Relaxed structures: P6/mmm NbAu2(10-10) on Pm-3m Cu3Au(111)

2 cells of NbAu2(10-10) on 1 of Cu3Au(111), with [1-21-3] along [10-1]; the film is strained by −1.9% and −3.6% in the plane and +2.5% along its normal. The learned potential PET-MAD placed the film on the substrate, for up to three pairs of terminations. DFT then relaxed up to 6 Å on each side of the interface, with the rest of the substrate held and the rest of the film rigid, and the same atoms of each slab alone.

The interface (18 Au, 18 Cu and 6 Nb atoms), relaxed in r2SCAN+rVV10:
42
Lattice="5.2693 0 0 -2.6347 4.5633 0 0 0 38.4" pbc="T T F"
Au 2.637 1.525 7.383
Cu 0.002 1.471 7.497
Cu -1.36 3.833 7.497
Cu 1.362 3.831 7.498
Cu 1.331 0.769 9.581
Cu 3.94 0.771 9.583
Au 0.002 3.044 9.598
Cu 2.636 3.032 9.58
Au 0.001 0.002 11.716
Cu 2.635 0.004 11.719
Cu 1.32 2.282 11.72
Cu 3.948 2.281 11.718
Cu -0.005 1.521 13.837
Cu 1.315 3.807 13.837
Au 2.627 1.526 13.88
Cu -1.328 3.809 13.86
Cu 3.985 0.74 15.976
Cu 1.276 0.767 16.032
Au 0.004 3.038 15.964
Cu 2.607 3.073 16.032
Cu 2.606 0.052 17.993
Cu 3.891 2.277 17.992
Cu 1.284 2.298 18.349
Au 5.24 0.015 18.354
Nb 3.238 1.171 20.283
Nb -0.703 3.446 20.272
Au 0.611 1.168 21.323
Au 1.927 3.447 21.323
Au 2.587 0.024 22.889
Au 3.905 2.307 22.889
Nb 5.223 0.024 24.195
Nb 1.269 2.307 24.181
Au 2.587 0.023 25.582
Au 3.905 2.305 25.582
Au 0.614 1.168 26.943
Au 1.931 3.45 26.943
Nb 3.243 1.165 28.336
Nb -0.709 3.446 28.336
Au 0.61 1.166 29.656
Au 1.927 3.448 29.656
Au 2.593 0.041 31.083
Au 3.91 2.323 31.083

The strained slab of P6/mmm NbAu2(10-10) alone (12 Au and 6 Nb atoms), relaxed in r2SCAN+rVV10:
18
Lattice="5.2693 0 0 -2.6347 4.5633 0 0 0 24" pbc="T T F"
Nb 3.264 1.157 6.591
Nb -0.688 3.438 6.591
Au 0.63 1.157 7.566
Au 1.947 3.438 7.566
Au 2.606 0.016 9.162
Au 3.923 2.298 9.162
Nb 5.241 0.016 10.478
Nb 1.289 2.298 10.478
Au 2.607 0.016 11.866
Au 3.925 2.298 11.866
Au 0.633 1.161 13.226
Au 1.951 3.443 13.226
Nb 3.263 1.158 14.62
Nb -0.689 3.439 14.62
Au 0.63 1.159 15.94
Au 1.947 3.441 15.94
Au 2.613 0.034 17.366
Au 3.93 2.316 17.366

The interface (18 Au, 18 Cu and 6 Nb atoms), relaxed in r2SCAN+rVV10:
42
Lattice="5.2693 0 0 -2.6347 4.5633 0 0 0 38.4" pbc="T T F"
Au 2.637 1.525 7.409
Cu 0.002 1.471 7.524
Cu -1.36 3.833 7.524
Cu 1.362 3.831 7.525
Cu 1.331 0.769 9.608
Cu 3.94 0.771 9.61
Au 0.002 3.044 9.625
Cu 2.636 3.032 9.607
Au 0.001 0.002 11.743
Cu 2.635 0.004 11.746
Cu 1.32 2.282 11.747
Cu 3.948 2.281 11.745
Cu -0.01 1.522 13.86
Au 2.62 1.53 13.92
Cu -1.336 3.814 13.894
Cu 1.311 3.812 13.86
Cu 4.009 0.727 15.998
Au 0.022 3.029 15.98
Cu 1.262 0.763 16.078
Cu 2.605 3.089 16.077
Cu 2.632 0.056 17.949
Cu 3.9 2.253 17.948
Au 5.256 0.006 18.481
Cu 1.285 2.299 18.543
Au -0.63 3.404 20.138
Au 3.205 1.189 20.159
Nb 0.622 1.151 21.408
Nb 1.945 3.445 21.409
Au 3.262 1.157 22.84
Au -0.689 3.437 22.833
Au 5.239 0.012 24.211
Au 1.284 2.296 24.215
Nb 2.603 0.013 25.573
Nb 3.92 2.295 25.573
Au 5.239 0.014 26.919
Au 1.287 2.296 26.919
Au 3.268 1.164 28.309
Au -0.684 3.446 28.309
Nb 0.626 1.161 29.669
Nb 1.944 3.443 29.669
Au 3.263 1.164 31.073
Au -0.689 3.445 31.073

The strained slab of P6/mmm NbAu2(10-10) alone (12 Au and 6 Nb atoms), relaxed in r2SCAN+rVV10:
18
Lattice="5.2693 0 0 -2.6347 4.5633 0 0 0 25.6" pbc="T T F"
Au 3.276 1.149 7.243
Au -0.676 3.431 7.245
Nb 0.64 1.146 8.688
Nb 1.958 3.427 8.689
Au 3.276 1.146 10.027
Au -0.676 3.428 10.029
Au 5.25 0.003 11.441
Au 1.299 2.284 11.441
Nb 2.616 0.001 12.804
Nb 3.933 2.283 12.804
Au 5.252 0.002 14.15
Au 1.3 2.284 14.15
Au 3.281 1.152 15.541
Au -0.671 3.434 15.541
Nb 0.639 1.149 16.9
Nb 1.956 3.431 16.9
Au 3.276 1.152 18.304
Au -0.676 3.433 18.304

The interface (18 Au, 18 Cu and 6 Nb atoms), relaxed in r2SCAN+rVV10:
42
Lattice="5.2693 0 0 -2.6347 4.5633 0 0 0 38.4" pbc="T T F"
Au 2.637 1.525 7.441
Cu 0.002 1.471 7.555
Cu -1.36 3.833 7.556
Cu 1.362 3.831 7.556
Cu 1.331 0.769 9.639
Cu 3.94 0.771 9.641
Cu 2.636 3.032 9.639
Au 0.002 3.044 9.657
Au 0.001 0.002 11.775
Cu 2.635 0.004 11.777
Cu 1.32 2.282 11.778
Cu 3.948 2.281 11.776
Cu -0.008 1.525 13.895
Au 2.626 1.525 13.933
Cu -1.331 3.81 13.919
Cu 1.311 3.808 13.895
Cu 3.978 0.743 16.03
Au 0.006 3.037 16.025
Cu 1.268 0.768 16.075
Cu 2.601 3.074 16.079
Cu 2.606 0.071 18.021
Cu 3.877 2.268 18.022
Au 5.225 0.025 18.355
Cu 1.273 2.307 18.408
Au 3.146 1.225 20.241
Au -0.755 3.477 20.216
Au 5.146 0.056 21.638
Au 1.183 2.345 21.668
Nb 2.515 0.06 22.959
Nb 3.829 2.337 22.959
Au 5.151 0.054 24.358
Au 1.199 2.336 24.373
Au 3.177 1.197 25.761
Au -0.775 3.479 25.761
Nb 0.536 1.192 27.103
Nb 1.854 3.474 27.103
Au 3.172 1.194 28.445
Au -0.78 3.476 28.445
Au 5.145 0.051 30.07
Au 1.193 2.333 30.07
Nb 2.509 0.052 30.99
Nb 3.826 2.334 30.99

The strained slab of P6/mmm NbAu2(10-10) alone (12 Au and 6 Nb atoms), relaxed in r2SCAN+rVV10:
18
Lattice="5.2693 0 0 -2.6347 4.5633 0 0 0 24" pbc="T T F"
Au 3.794 2.238 6.694
Au -0.158 4.52 6.693
Au 1.173 2.262 7.905
Au 2.49 4.543 7.905
Nb 2.506 0.005 9.399
Nb 3.822 2.29 9.401
Au 5.14 0.007 10.707
Au 1.188 2.288 10.707
Au 3.186 1.186 12.141
Au -0.766 3.467 12.141
Nb 0.546 1.181 13.482
Nb 1.863 3.463 13.482
Au 3.181 1.183 14.825
Au -0.77 3.465 14.825
Au 5.154 0.04 16.45
Au 1.202 2.322 16.45
Nb 2.518 0.041 17.369
Nb 3.836 2.323 17.369
